Relaxed crystal structures

Ge (Fd-3m), relaxed in PBE:
{"group": "Fd-3m", "origin": 2, "cell": {"a": 5.761}, "sites": [["Ge", "8a", 0.125, 0.125, 0.125]]}

Ge (I41/amd), relaxed in PBE:
{"group": "I4_1/amd", "origin": 2, "cell": {"a": 5.201, "c": 2.853}, "sites": [["Ge", "4a", 0, 0.75, 0.125]]}

Ge (P6/mmm), relaxed in PBE:
{"group": "P6/mmm", "cell": {"a": 2.883, "c": 2.691}, "sites": [["Ge", "1a", 0, 0, 0]]}

Ge (Fmmm), relaxed in PBE:
{"group": "Fmmm", "cell": {"a": 5.308, "b": 5.78, "c": 10.093}, "sites": [["Ge", "8h", 0, 0.2276, 0], ["Ge", "8i", 0, 0, 0.2776]]}

Ge (P63/mmc), relaxed in PBE:
{"group": "P6_3/mmc", "cell": {"a": 2.984, "c": 5.017}, "sites": [["Ge", "2c", "1/3", "2/3", 0.25]]}

Ge (P43212), relaxed in PBE:
{"group": "P4_32_12", "cell": {"a": 6.021, "c": 7.119}, "sites": [["Ge", "4a", 0.0875, 0.0875, 0], ["Ge", "8b", 0.1711, 0.3704, 0.2526]]}

Ge (I4/mcm), relaxed in PBE:
{"group": "I4/mcm", "cell": {"a": 7.474, "c": 11.154}, "sites": [["Ge", "8h", 0.1381, 0.6381, 0], ["Ge", "16l", 0.1453, 0.6453, 0.3339], ["Ge", "8f", 0, 0, 0.1229]]}

Ge (I-43d), relaxed in PBE:
{"group": "I-43d", "cell": {"a": 6.897}, "sites": [["Ge", "16c", 0.0868, 0.0868, 0.0868]]}

Ge (Pm-3m), relaxed in PBE:
{"group": "Pm-3m", "cell": {"a": 2.711}, "sites": [["Ge", "1a", 0, 0, 0]]}

Ge (P63/mcm), relaxed in PBE:
{"group": "P6_3/mcm", "cell": {"a": 5.796, "c": 5.32}, "sites": [["Ge", "2a", 0, 0, 0.25], ["Ge", "6g", 0.4611, 0, 0.25]]}
